Relaxed surfaces of Li3OsO4 (Cmmm)

Miller indices refer to the conventional cell with roughly a = 6.0 Å, b = 8.2 Å, c = 2.9 Å. A slab's termination, or an adsorbate's site, needn't be the most stable one. Unless it was free, the lattice is the bulk crystal's, which may come from another functional.

A (201) slab (36 Li, 48 O and 12 Os atoms), relaxed in r2SCAN:
96
Lattice="8.3085 0 0 0 8.1775 0 0 0 24.5966" pbc="T T F"
O 2.402 1.724 6.708
O 5.906 1.724 6.708
O 1.752 5.813 6.707
O 6.556 5.813 6.707
Li 0 1.85 6.926
Li 4.154 5.939 6.926
Li 2.043 3.745 7.106
Li 6.265 3.745 7.106
O 0 3.76 7.114
Li 2.111 7.834 7.106
O 4.154 7.849 7.115
Li 6.197 7.834 7.106
Os 4.154 1.633 7.195
Os 0 5.721 7.195
O 4.154 3.818 7.349
O 0 7.907 7.349
O 4.154 1.844 9.099
Li 0 3.692 9.056
O 0 5.933 9.099
Li 4.154 7.781 9.056
O 0 1.764 9.176
O 2.226 3.761 9.216
O 6.083 3.761 9.216
O 4.154 5.853 9.176
O 1.928 7.85 9.216
O 6.38 7.85 9.216
Li 2.109 1.718 9.308
Li 6.2 1.718 9.308
Os 4.154 3.887 9.294
Li 2.046 5.807 9.308
Li 6.263 5.807 9.308
Os 0 7.976 9.294
Os 0 1.418 11.154
O 1.931 1.487 11.232
O 6.377 1.487 11.232
Os 4.154 5.507 11.154
O 2.223 5.576 11.232
O 6.086 5.576 11.232
Li 4.154 1.473 11.28
Li 2.029 3.529 11.31
O 4.154 3.531 11.287
Li 6.28 3.529 11.31
Li 0 5.562 11.28
O 0 7.62 11.287
Li 2.125 7.618 11.31
Li 6.183 7.618 11.31
O 0 3.435 11.421
O 4.154 7.524 11.421
O 0 1.495 13.175
O 4.154 5.584 13.175
Li 2.029 1.401 13.287
O 4.154 1.399 13.309
Li 6.28 1.401 13.287
Li 4.154 3.457 13.316
O 0 5.488 13.309
Li 2.125 5.489 13.287
Li 6.183 5.489 13.287
Li 0 7.545 13.316
O 1.931 3.442 13.365
O 6.377 3.442 13.365
Os 0 3.512 13.442
O 2.223 7.531 13.365
O 6.086 7.531 13.365
Os 4.154 7.601 13.442
Os 4.154 1.043 15.303
Li 2.109 3.212 15.289
Li 6.2 3.212 15.289
Os 0 5.132 15.303
Li 2.046 7.301 15.289
Li 6.263 7.301 15.289
O 2.226 1.169 15.38
O 6.083 1.169 15.38
O 0 3.166 15.42
O 1.928 5.258 15.38
O 6.38 5.258 15.38
O 4.154 7.255 15.42
Li 0 1.238 15.541
O 4.154 3.086 15.498
Li 4.154 5.327 15.541
O 0 7.174 15.498
O 4.154 1.112 17.248
O 0 5.201 17.248
Os 4.154 3.297 17.402
Os 0 7.386 17.402
O 0 1.169 17.482
Li 2.043 1.185 17.491
Li 6.265 1.185 17.491
Li 2.111 5.273 17.491
O 4.154 5.258 17.482
Li 6.197 5.273 17.491
Li 0 3.08 17.67
Li 4.154 7.169 17.67
O 2.402 3.206 17.889
O 5.906 3.206 17.889
O 1.752 7.294 17.889
O 6.556 7.294 17.889

A (131) slab (36 Li, 48 O and 12 Os atoms), relaxed in r2SCAN with the first 38 atoms held:
96
Lattice="7.5462 0 0 1.3156 9.8531 0 0 0 26.3578" pbc="T T F"
O 0.791 0.842 11.021
O 5.222 5.769 11.021
Li 2.501 1.921 11.371
Li 0.943 4.385 11.371
Li 6.932 6.848 11.371
Li 5.374 9.311 11.371
O 4.21 3.001 11.722
O 1.095 7.927 11.722
O 5.682 0.642 11.83
O 2.567 5.568 11.83
Os 7.288 1.786 12.302
Li 5.731 4.249 12.302
Os 4.173 6.712 12.302
Li 2.615 9.176 12.302
O 1.348 2.93 12.775
O 5.779 7.857 12.775
O 2.821 0.571 12.883
O 7.252 5.498 12.883
Li 4.53 1.65 13.233
Li 2.972 4.114 13.233
Li 1.415 6.577 13.233
Li 7.403 9.04 13.233
O 6.239 2.73 13.583
O 3.124 7.656 13.583
O 0.165 0.371 13.691
O 4.596 5.297 13.691
Os 1.771 1.515 14.164
Li 7.76 3.978 14.164
Os 6.202 6.442 14.164
Li 4.645 8.905 14.164
O 3.377 2.659 14.636
O 7.808 7.586 14.636
O 4.85 0.3 14.744
O 1.735 5.227 14.744
Li 6.559 1.38 15.094
Li 5.001 3.843 15.094
Li 3.444 6.306 15.094
Li 1.886 8.769 15.094
O 2.793 3.75 7.185
O 7.224 8.676 7.185
O 4.014 1.248 7.327
O 0.899 6.175 7.327
Li 5.616 2.141 7.706
Li 2.501 7.068 7.706
Li 7.494 0.045 8.013
Li 4.379 4.971 8.013
O 1.495 1.172 8.151
O 5.926 6.099 8.151
Os 2.918 2.36 8.254
Os 7.349 7.287 8.253
Li 1.68 4.867 8.55
Li 6.111 9.793 8.55
O 4.732 3.293 9.001
O 1.617 8.219 9.001
O 6.327 1.093 9.081
O 3.212 6.02 9.081
Li 0.458 2.059 9.582
Li 4.889 6.985 9.582
O 2.037 3.233 9.719
O 6.467 8.16 9.719
Li 6.377 4.897 9.79
Li 3.261 9.824 9.79
O 3.675 1.06 9.902
O 8.106 5.987 9.902
Li 3.627 4.424 10.448
Li 8.058 9.351 10.448
Os 5.275 2.055 10.462
Os 2.16 6.982 10.462
O 6.896 3.219 10.887
O 3.781 8.145 10.887
O 0.665 2.425 15.509
O 5.096 7.351 15.509
O 2.303 0.277 15.604
O 6.734 5.203 15.604
Li 2.139 3.545 15.966
Li 6.57 8.472 15.966
Os 4.07 1.322 16.216
Os 0.954 6.249 16.216
O 5.392 2.673 16.406
O 2.277 7.6 16.406
Li 7.081 3.497 16.58
Li 3.966 8.424 16.58
Li 1.265 1.311 17.047
Li 5.696 6.237 17.047
O 2.88 2.302 17.337
O 7.311 7.229 17.337
O 0.963 4.624 17.43
O 5.394 9.55 17.43
O 7.199 0.255 17.712
O 4.083 5.181 17.711
Os 5.5 0.625 18.154
Li 4.315 3.252 18.163
Os 2.385 5.552 18.154
Li 1.2 8.178 18.163
O 5.209 1.804 19.377
O 2.094 6.731 19.377
